Relaxed crystal structures

SrMoSiO6 (P-31c), relaxed in r2SCAN:
{"group": "P-31c", "cell": {"a": 4.962, "c": 10.698}, "sites": [["Sr", "2b", 0, 0, 0], ["Mo", "2c", "1/3", "2/3", 0.25], ["Si", "2d", "2/3", "1/3", 0.25], ["O", "12i", 0.0186, 0.3969, 0.6537]]}

SrMoSiO6 (C2/m), relaxed in r2SCAN:
{"group": "C2/m", "cell": {"a": 14.135, "b": 5.455, "c": 6.427, "beta": 94.05}, "sites": [["Sr", "4i", 0.1162, 0, 0.401], ["Mo", "4i", 0.3829, 0, 0.2657], ["Si", "4i", 0.2923, 0, 0.758], ["O", "4i", 0.3607, 0, 0.9733], ["O", "4i", 0.3672, 0, 0.5731], ["O", "8j", 0.0407, 0.2506, 0.7078], ["O", "8j", 0.2338, 0.2503, 0.7279]]}

SrMoSiO6 (P2), relaxed in r2SCAN:
{"group": "P2", "cell": {"a": 5.33, "b": 38.81, "c": 5.278, "beta": 90.05}, "sites": [["Mo", "1a", 0, 0, 0], ["O", "2e", 0.1063, 0.0237, 0.2462], ["Mo", "1c", 0.5, 0.0799, 0], ["Sr", "1b", 0, 0.0797, 0.5], ["O", "2e", 0.6481, 0.0532, 0.2228], ["O", "2e", 0.7391, 0.1046, 0.8481], ["Mo", "1d", 0.5, 0.1566, 0.5], ["Sr", "1a", 0, 0.1571, 0], ["O", "2e", 0.7383, 0.1316, 0.3545], ["O", "2e", 0.6397, 0.1824, 0.7376], ["Mo", "1b", 0, 0.2357, 0.5], ["Sr", "1c", 0.5, 0.2355, 0], ["O", "2e", 0.1384, 0.2104, 0.7411], ["O", "2e", 0.2394, 0.2611, 0.3606], ["Mo", "1a", 0, 0.3141, 0], ["Sr", "1d", 0.5, 0.3141, 0.5], ["O", "2e", 0.2395, 0.2888, 0.8608], ["O", "2e", 0.1385, 0.3396, 0.2405], ["Mo", "1c", 0.5, 0.3927, 0], ["Sr", "1b", 0, 0.3928, 0.5], ["O", "2e", 0.6387, 0.3674, 0.2408], ["O", "2e", 0.7394, 0.4181, 0.8607], ["Mo", "1d", 0.5, 0.4718, 0.5], ["Sr", "1a", 0, 0.4708, 0], ["O", "2e", 0.7382, 0.4462, 0.3609], ["O", "2e", 0.6402, 0.4975, 0.7386], ["Mo", "1b", 0, 0.5475, 0.5], ["Sr", "1c", 0.5, 0.5527, 0], ["O", "2e", 0.1379, 0.5234, 0.7469], ["O", "2e", 0.243, 0.5733, 0.3735], ["Si", "1a", 0, 0.6271, 0], ["Sr", "1d", 0.5, 0.6217, 0.5], ["O", "2e", 0.2433, 0.6086, 0.8929], ["O", "2e", 0.0858, 0.6534, 0.2514], ["Si", "1b", 0, 0.675, 0.5], ["O", "2e", 0.2541, 0.6971, 0.5655], ["Si", "1d", 0.5, 0.7202, 0.5], ["O", "2e", 0.5558, 0.7431, 0.749], ["Si", "1c", 0.5, 0.7657, 0], ["O", "2e", 0.7499, 0.7883, 0.0516], ["Si", "1a", 0, 0.8108, 0], ["O", "2e", 0.0516, 0.8337, 0.25], ["Si", "1b", 0, 0.8565, 0.5], ["O", "2e", 0.2501, 0.879, 0.5551], ["Si", "1d", 0.5, 0.9014, 0.5], ["O", "2e", 0.5638, 0.9237, 0.7519], ["Si", "1c", 0.5, 0.9465, 0], ["O", "2e", 0.7403, 0.9697, 0.083]]}

SrMoSiO6 (P1), relaxed in r2SCAN:
{"group": "P1", "cell": {"a": 5.531, "b": 5.144, "c": 35.8, "alpha": 83.6, "beta": 90.9, "gamma": 93.34}, "sites": [["Mo", "1a", 0.97, 0.023, 0.9944], ["Sr", "1a", 0.4987, 0.5403, 0.0026], ["O", "1a", 0.8915, 0.7553, 0.0281], ["O", "1a", 0.1289, 0.2417, 0.0225], ["O", "1a", 0.7147, 0.1883, 0.9824], ["Mo", "1a", 0.5096, 0.9604, 0.089], ["Sr", "1a", 0.0131, 0.4547, 0.0855], ["O", "1a", 0.6353, 0.236, 0.0609], ["O", "1a", 0.3742, 0.7411, 0.0592], ["O", "1a", 0.7491, 0.7988, 0.1139], ["O", "1a", 0.273, 0.0745, 0.115], ["Mo", "1a", 0.513, 0.3913, 0.1702], ["Sr", "1a", 0.0127, 0.8895, 0.1717], ["O", "1a", 0.7454, 0.273, 0.1439], ["O", "1a", 0.2802, 0.5533, 0.1437], ["O", "1a", 0.6519, 0.6139, 0.1992], ["O", "1a", 0.3764, 0.1244, 0.1992], ["Mo", "1a", 0.0176, 0.3231, 0.2584], ["Sr", "1a", 0.5175, 0.8243, 0.257], ["O", "1a", 0.1537, 0.5904, 0.2295], ["O", "1a", 0.8782, 0.1003, 0.2295], ["O", "1a", 0.2529, 0.1634, 0.2846], ["O", "1a", 0.7855, 0.4423, 0.2846], ["Mo", "1a", 0.0226, 0.7596, 0.3409], ["Sr", "1a", 0.5228, 0.2584, 0.3422], ["O", "1a", 0.2547, 0.6403, 0.3146], ["O", "1a", 0.7874, 0.9192, 0.3146], ["O", "1a", 0.1622, -0.0179, 0.3698], ["O", "1a", 0.8864, 0.4925, 0.3698], ["Mo", "1a", 0.5268, 0.6917, 0.4287], ["Sr", "1a", 0.0274, 0.1934, 0.4276], ["O", "1a", 0.6637, -0.0406, 0.4], ["O", "1a", 0.3888, 0.4673, 0.4], ["O", "1a", 0.7585, 0.5314, 0.4557], ["O", "1a", 0.2935, 0.8068, 0.4551], ["Mo", "1a", 0.5305, 0.1191, 0.5108], ["Sr", "1a", 0.0256, 0.6259, 0.5139], ["O", "1a", 0.7693, 0.0135, 0.4844], ["O", "1a", 0.2874, 0.2769, 0.4863], ["O", "1a", 0.6553, 0.3407, 0.5412], ["O", "1a", 0.4103, 0.8368, 0.5379], ["Mo", "1a", 0.0702, 0.055, 0.6053], ["Sr", "1a", 0.5574, 0.5573, 0.5978], ["O", "1a", 0.119, 0.3489, 0.5753], ["O", "1a", 0.9218, 0.8602, 0.5728], ["O", "1a", 0.3551, -0.0627, 0.6115], ["O", "1a", 0.8281, 0.8728, 0.6418], ["O", "1a", 0.1453, 0.3145, 0.6471], ["O", "1a", 0.5519, 0.1585, 0.6762], ["Si", "1a", 0.6683, 0.8763, 0.6793], ["Si", "1a", 0.3261, 0.3379, 0.6822], ["O", "1a", 0.4618, 0.633, 0.6818], ["O", "1a", 0.8429, 0.8598, 0.716], ["O", "1a", 0.199, 0.239, 0.722], ["Si", "1a", 0.994, 0.041, 0.7435], ["O", "1a", 0.8148, 0.2264, 0.7623], ["O", "1a", 0.1222, 0.8335, 0.7737], ["O", "1a", 0.5096, 0.5479, 0.7885], ["Si", "1a", 0.6617, 0.2866, 0.7981], ["Si", "1a", 0.3384, 0.7614, 0.8034], ["O", "1a", 0.4859, 0.0311, 0.8102], ["O", "1a", 0.8441, 0.324, 0.8327], ["O", "1a", 0.2253, 0.6391, 0.8432], ["Si", "1a", 0.0018, 0.4654, 0.8635], ["O", "1a", 0.8334, 0.6548, 0.8834], ["O", "1a", 0.1122, 0.2402, 0.8931], ["O", "1a", 0.5269, -0.0073, 0.9042], ["Si", "1a", 0.6697, 0.7256, 0.9174], ["Si", "1a", 0.3436, 0.1857, 0.9207], ["O", "1a", 0.4644, 0.4774, 0.927], ["O", "1a", 0.8146, 0.7543, 0.9557], ["O", "1a", 0.243, 0.035, 0.9606]]}

SrMoSiO6 (P-1), relaxed in r2SCAN:
{"group": "P-1", "cell": {"a": 7.381, "b": 7.43, "c": 20.545, "alpha": 95.09, "beta": 84.95, "gamma": 88.81}, "sites": [["Mo", "2i", 0.1055, 0.8944, 0.0777], ["Mo", "2i", 0.6059, 0.3941, 0.0764], ["Sr", "2i", 0.1065, 0.3931, 0.0748], ["Sr", "2i", 0.6058, 0.8945, 0.0758], ["O", "2i", 0.307, 0.9327, 0.0284], ["O", "2i", 0.9282, 0.833, 0.0285], ["O", "2i", 0.8077, 0.4292, 0.0269], ["O", "2i", 0.4293, 0.3329, 0.0268], ["O", "2i", 0.1433, 0.7126, 0.1256], ["O", "2i", 0.0439, 0.1, 0.1258], ["O", "2i", 0.6422, 0.2122, 0.1244], ["O", "2i", 0.5456, 0.6004, 0.1243], ["Mo", "2i", 0.3136, 0.1834, 0.2224], ["Mo", "2i", 0.8252, 0.678, 0.2223], ["Sr", "2i", 0.8106, 0.1842, 0.2261], ["Sr", "2i", 0.3263, 0.679, 0.226], ["O", "2i", 0.3764, 0.97, 0.1781], ["O", "2i", 0.2854, 0.3696, 0.1746], ["O", "2i", 0.8774, 0.4678, 0.1746], ["O", "2i", 0.7843, 0.8692, 0.178], ["O", "2i", 0.4863, 0.237, 0.2733], ["O", "2i", 0.1095, 0.1634, 0.2714], ["O", "2i", 0.0047, 0.7227, 0.2714], ["O", "2i", 0.627, 0.6496, 0.2732], ["Si", "2i", 0.3121, -0.0266, 0.4216], ["Si", "2i", 1.0135, 0.272, 0.4211], ["Si", "2i", 0.7271, 0.9873, 0.4216], ["Si", "2i", 0.026, 0.6885, 0.4211], ["O", "2i", 0.3046, -0.0276, 0.5], ["O", "2i", 0.9742, 0.3019, 0.5], ["O", "2i", 0.2025, 0.1529, 0.4046], ["O", "2i", 0.843, 0.1558, 0.3936], ["O", "2i", 0.8453, 0.7992, 0.4046], ["O", "2i", 0.2102, 0.7909, 0.3936], ["O", "2i", 0.5266, -0.0267, 0.3935], ["O", "2i", 0.0265, 0.4735, 0.3942]]}

SrMoSiO6 (Pc), relaxed in r2SCAN:
{"group": "Pc", "cell": {"a": 5.307, "b": 38.26, "c": 5.306, "beta": 90.84}, "sites": [["Sr", "2a", 0, 0.0398, 0], ["Sr", "2a", 0.0104, 0.2769, 0.5068], ["Sr", "2a", 0.4986, 0.2001, 0.5001], ["Sr", "2a", 0.4998, 0.1194, 0.0002], ["Mo", "2a", 0.0002, 0.1983, 0.0003], ["Mo", "2a", 0.5, 0.0397, 0.5], ["Mo", "2a", 0.5051, 0.2845, 0.9893], ["Mo", "2a", 0.9997, 0.1198, 0.5001], ["Si", "2a", 0.3687, 0.4769, 0.9396], ["Si", "2a", 0.3862, 0.3406, 0.4497], ["Si", "2a", 0.8684, 0.4309, 0.9137], ["Si", "2a", 0.8862, 0.385, 0.4154], ["O", "2a", 0.1228, 0.2243, 0.2499], ["O", "2a", 0.139, 0.0938, 0.7403], ["O", "2a", 0.1455, 0.4483, 0.9167], ["O", "2a", 0.1761, 0.3717, 0.4319], ["O", "2a", 0.2385, 0.1456, 0.3627], ["O", "2a", 0.2438, 0.1731, 0.8654], ["O", "2a", 0.2604, 0.0141, 0.6383], ["O", "2a", 0.3147, 0.3153, 0.2056], ["O", "2a", 0.3393, 0.4962, 0.2075], ["O", "2a", 0.3423, 0.3181, 0.6971], ["O", "2a", 0.3605, 0.0656, 0.2599], ["O", "2a", 0.361, 0.2517, 0.8002], ["O", "2a", 0.6067, 0.2596, 0.257], ["O", "2a", 0.6395, 0.0656, 0.7402], ["O", "2a", 0.6458, 0.4596, 0.9285], ["O", "2a", 0.6797, 0.3532, 0.421], ["O", "2a", 0.7396, 0.0141, 0.3618], ["O", "2a", 0.7558, 0.1734, 0.1354], ["O", "2a", 0.7598, 0.1454, 0.637], ["O", "2a", 0.7963, 0.2984, 0.8867], ["O", "2a", 0.8307, 0.4099, 0.6527], ["O", "2a", 0.8438, 0.4054, 0.1531], ["O", "2a", 0.8611, 0.0938, 0.2594], ["O", "2a", 0.8642, 0.2237, 0.7562]]}

SrMoSiO6 (Pc), relaxed in r2SCAN:
{"group": "Pc", "cell": {"a": 5.185, "b": 9.686, "c": 5.053, "beta": 93.31}, "sites": [["Sr", "2a", 0.507, 0.1523, 0.01], ["Mo", "2a", 1.0146, 0.1901, 0.5005], ["Si", "2a", 0.4771, 0.4141, 0.4207], ["O", "2a", 0.8187, 0.0611, 0.3527], ["O", "2a", 0.3105, 0.0928, 0.5492], ["O", "2a", 0.9492, 0.2207, 0.8281], ["O", "2a", 0.2184, 0.3285, 0.3208], ["O", "2a", 0.7196, 0.3218, 0.3555], ["O", "2a", 0.4716, 0.4438, 0.7413]]}

SrMoSiO6 (P-1), relaxed in r2SCAN:
{"group": "P-1", "cell": {"a": 5.371, "b": 38.582, "c": 5.286, "alpha": 88.85, "beta": 90.32, "gamma": 95.21}, "sites": [["Sr", "2i", 0.0258, 0.0396, 0.7443], ["Sr", "2i", 0.5772, 0.1186, 0.7336], ["Sr", "2i", 0.6231, 0.198, 0.22], ["Sr", "2i", 0.1727, 0.2743, 0.2123], ["Mo", "2i", 0.5256, 0.0393, 0.2444], ["Mo", "2i", 0.0765, 0.1189, 0.2332], ["Mo", "2i", 0.1284, 0.1974, 0.7134], ["Mo", "2i", 0.6594, 0.2846, 0.6891], ["O", "2i", 0.2709, 0.0139, 0.3875], ["O", "2i", 0.7472, 0.0139, 0.1086], ["O", "2i", 0.4044, 0.0651, 1.0006], ["O", "2i", 0.6804, 0.0651, 0.4809], ["O", "2i", 0.1981, 0.0931, 0.477], ["O", "2i", 0.9233, 0.0931, 0.9955], ["O", "2i", 0.3299, 0.1444, 0.0892], ["O", "2i", 0.8515, 0.144, 0.3654], ["O", "2i", 0.3472, 0.171, 0.584], ["O", "2i", 0.8696, 0.1734, 0.8607], ["O", "2i", 0.2893, 0.2228, 0.9484], ["O", "2i", 1.0122, 0.2209, 0.4541], ["O", "2i", 0.5218, 0.2526, 0.4784], ["O", "2i", 0.8494, 0.2586, 0.8744], ["O", "2i", 0.4974, 0.2991, 0.9426], ["O", "2i", 0.9214, 0.3127, 0.5231], ["O", "2i", 0.4036, 0.3187, 0.492], ["Si", "2i", 0.1759, 0.3405, 0.5578], ["O", "2i", 0.1581, 0.3548, 0.8439], ["O", "2i", 0.1521, 0.3706, 0.3411], ["Si", "2i", 0.1779, 0.3855, 0.0527], ["O", "2i", 0.4463, 0.4071, 0.0131], ["O", "2i", 0.9476, 0.4088, 1.0029], ["Si", "2i", 0.7086, 0.4308, 0.0348], ["O", "2i", 0.7208, 0.4595, 0.8083], ["O", "2i", 0.7188, 0.4483, 0.3098], ["Si", "2i", 0.7352, 0.477, 0.5285], ["O", "1h", 0.5, 0.5, 0.5], ["O", "1g", 0, 0.5, 0.5]]}

SrMoSiO6 (P-1), relaxed in r2SCAN:
{"group": "P-1", "cell": {"a": 5.313, "b": 38.341, "c": 5.304, "alpha": 91.18, "beta": 90.93, "gamma": 92.47}, "sites": [["Sr", "2i", 0.0125, 0.0397, 0.756], ["Sr", "2i", 0.5371, 0.1193, 0.7685], ["Sr", "2i", 0.561, 0.1998, 0.2805], ["Sr", "2i", 0.0967, 0.2765, 0.2991], ["Mo", "2i", 0.5124, 0.0396, 0.2561], ["Mo", "2i", 0.037, 0.1196, 0.2684], ["Mo", "2i", 0.0621, 0.198, 0.7804], ["Mo", "2i", 0.5941, 0.2842, 0.7824], ["Si", "2i", 0.5145, 0.4765, 0.7468], ["Si", "2i", 0.4921, 0.3402, 0.2516], ["Si", "2i", 0.9994, 0.4303, 0.7253], ["Si", "2i", 1.0061, 0.3845, 0.2193], ["O", "2i", 0.1931, 0.224, 0.0338], ["O", "2i", 0.1683, 0.0937, 0.5047], ["O", "2i", 0.2788, 0.4485, 0.74], ["O", "2i", 0.2913, 0.3712, 0.2377], ["O", "2i", 0.2837, 0.1454, 0.1349], ["O", "2i", 0.2975, 0.1729, 0.6417], ["O", "2i", 0.265, 0.0141, 0.3903], ["O", "2i", 0.4136, 0.3148, 1.0035], ["O", "2i", 0.4413, 0.3177, 0.4957], ["O", "2i", 0.381, 0.0656, 0.0199], ["O", "2i", 0.4398, 0.2514, 0.5881], ["O", "2i", 0.688, 0.2592, 0.0463], ["O", "2i", 0.66, 0.0655, 0.5002], ["O", "2i", 0.7819, 0.4581, 0.7495], ["O", "2i", 0.7891, 0.3529, 0.2265], ["O", "2i", 0.7438, 0.0141, 0.1139], ["O", "2i", 0.81, 0.1731, 0.9118], ["O", "2i", 0.8053, 0.1452, 0.4092], ["O", "2i", 0.8892, 0.298, 0.6822], ["O", "2i", 0.9608, 0.4104, 0.4554], ["O", "2i", 0.9698, 0.4036, 0.9548], ["O", "2i", 0.8903, 0.0937, 0.0236], ["O", "2i", 0.9341, 0.2234, 0.5401], ["O", "1e", 0.5, 0.5, 0], ["O", "1h", 0.5, 0.5, 0.5]]}

SrMoSiO6 (P1), relaxed in r2SCAN:
{"group": "P1", "cell": {"a": 5.186, "b": 5.432, "c": 36.151, "alpha": 93.01, "beta": 86.04, "gamma": 89.25}, "sites": [["Mo", "1a", 0.972, 0.01, 0.9944], ["Sr", "1a", 0.4941, 0.5504, 0.0081], ["O", "1a", 0.982, 0.7687, 0.0259], ["O", "1a", 0.1233, 0.2479, 0.0192], ["O", "1a", 0.6604, 0.1246, 0.9937], ["Mo", "1a", 0.494, 0.1041, 0.0939], ["Sr", "1a", 0.99, 0.6073, 0.0912], ["O", "1a", 0.6307, 0.3379, 0.067], ["O", "1a", 0.4022, 0.8469, 0.0663], ["O", "1a", 0.7311, 0.9821, 0.1211], ["O", "1a", 0.22, 0.2454, 0.1189], ["Mo", "1a", 0.4518, 0.6382, 0.1775], ["Sr", "1a", 0.9528, 0.1382, 0.1776], ["O", "1a", 0.7056, 0.4889, 0.1493], ["O", "1a", 0.2229, 0.7634, 0.1493], ["O", "1a", 0.5792, 0.8846, 0.2043], ["O", "1a", 0.2986, 0.4111, 0.2044], ["Mo", "1a", 0.9115, 0.6679, 0.2613], ["Sr", "1a", 0.4113, 0.1681, 0.2619], ["O", "1a", 0.0655, 0.8948, 0.2344], ["O", "1a", 0.7835, 0.4221, 0.2344], ["O", "1a", 0.1411, 0.5401, 0.2891], ["O", "1a", 0.655, 0.8154, 0.2891], ["Mo", "1a", 0.8699, 0.1984, 0.3469], ["Sr", "1a", 0.3701, 0.6982, 0.3466], ["O", "1a", 0.1265, 1.0507, 0.3191], ["O", "1a", 0.6404, 0.3262, 0.3191], ["O", "1a", -0.0025, 0.4446, 0.3737], ["O", "1a", 0.7163, 0.9712, 0.3737], ["Mo", "1a", 0.3285, 0.2282, 0.4309], ["Sr", "1a", 0.8288, 0.7287, 0.4308], ["O", "1a", 0.4824, 0.4549, 0.4039], ["O", "1a", 0.2024, 0.9816, 0.4039], ["O", "1a", 0.5562, 0.1019, 0.4592], ["O", "1a", 0.0721, 0.3752, 0.4587], ["Mo", "1a", 0.2876, 0.7562, 0.5143], ["Sr", "1a", 0.7836, 0.2583, 0.5179], ["O", "1a", 0.5569, 0.617, 0.4881], ["O", "1a", 0.0486, 0.8833, 0.4879], ["O", "1a", 0.3863, 1.0101, 0.5422], ["O", "1a", 0.1503, 0.5165, 0.5398], ["Mo", "1a", 0.7703, 0.8053, 0.6105], ["Sr", "1a", 0.2618, 0.2962, 0.5987], ["O", "1a", 0.8228, 1.0805, 0.5853], ["O", "1a", 0.6378, 0.5935, 0.579], ["O", "1a", 0.0962, 0.7319, 0.6117], ["O", "1a", 0.4881, 1.0112, 0.6403], ["O", "1a", 0.7283, 0.596, 0.6555], ["O", "1a", 0.103, 0.2736, 0.6718], ["Si", "1a", 0.3652, 0.1083, 0.6808], ["Si", "1a", 0.8319, 0.4337, 0.6873], ["O", "1a", 0.5916, 0.2597, 0.7003], ["O", "1a", 0.2727, 0.8938, 0.7072], ["O", "1a", -0.0953, 0.5871, 0.7245], ["Si", "1a", 0.0898, 0.7957, 0.741], ["O", "1a", 0.9156, 1.0225, 0.76], ["O", "1a", 0.2696, 0.6796, 0.7705], ["O", "1a", 0.5466, 0.313, 0.7922], ["Si", "1a", 0.812, 0.167, 0.7984], ["Si", "1a", 0.3033, 0.4969, 0.8038], ["O", "1a", 0.037, 0.3499, 0.8114], ["O", "1a", 0.7532, 0.9673, 0.8293], ["O", "1a", 0.364, 0.6575, 0.8408], ["Si", "1a", 0.5535, 0.8535, 0.8598], ["O", "1a", 0.3749, 0.0726, 0.8803], ["O", "1a", 0.723, 0.7193, 0.8886], ["O", "1a", -0.0114, 0.3488, 0.9102], ["Si", "1a", 0.2587, 0.2155, 0.918], ["Si", "1a", 0.7569, 0.5474, 0.923], ["O", "1a", 0.4754, 0.4097, 0.932], ["O", "1a", 0.198, 0.0216, 0.9504], ["O", "1a", 0.8129, 0.6904, 0.9609]]}

SrMoSiO6 (P2/c), relaxed in r2SCAN:
{"group": "P2/c", "cell": {"a": 5.512, "b": 18.073, "c": 5.166, "beta": 89.94}, "sites": [["Sr", "2e", 0, 0.0842, 0.25], ["Sr", "2f", 0.5, 0.2501, 0.25], ["Mo", "2e", 0, 0.7507, 0.25], ["Mo", "2f", 0.5, 0.917, 0.25], ["Si", "4g", 0.2503, 0.4509, 0.3088], ["O", "2e", 0, 0.4062, 0.25], ["O", "2f", 0.5, 0.4035, 0.25], ["O", "4g", 0.1462, 0.1971, 0.9992], ["O", "4g", 0.2245, 0.3043, 0.6055], ["O", "4g", 0.2553, 0.4804, 0.6037], ["O", "4g", 0.2671, 0.0294, 0.8944], ["O", "4g", 0.3596, 0.1381, 0.5092]]}

SrMoSiO6 (P2/c), no spin, relaxed in r2SCAN:
{"group": "P2/c", "cell": {"a": 5.498, "b": 35.603, "c": 5.204, "beta": 90.22}, "sites": [["Sr", "2e", 0, 0.0426, 0.25], ["Mo", "2f", 0.5, 0.0418, 0.75], ["O", "4g", 0.265, 0.0147, 0.8922], ["O", "4g", 0.364, 0.0698, 0.5084], ["Sr", "2f", 0.5, 0.1274, 0.25], ["Mo", "2e", 0, 0.1283, 0.75], ["O", "4g", 0.1361, 0.1002, 0.9915], ["O", "4g", 0.2354, 0.1553, 0.6077], ["Sr", "2f", 0.5, 0.2126, 0.75], ["Mo", "2e", 0, 0.2122, 0.25], ["O", "4g", 0.7674, 0.1849, 0.3932], ["O", "4g", 0.8589, 0.2401, 0.0101], ["Sr", "2e", 0, 0.2967, 0.75], ["Mo", "2f", 0.5, 0.2961, 0.25], ["O", "4g", 0.6471, 0.2697, 0.4985], ["O", "4g", 0.7244, 0.3241, 0.1064], ["Si", "4g", 0.7499, 0.399, 0.805], ["O", "2f", 0.5, 0.376, 0.75], ["O", "2e", 0, 0.3749, 0.75], ["O", "4g", 0.7525, 0.4138, 0.098], ["O", "4g", 0.7536, 0.4336, 0.598], ["Si", "4g", 0.7511, 0.4484, 0.303], ["O", "2f", 0.5, 0.4717, 0.25], ["O", "2e", 0, 0.4722, 0.25]]}
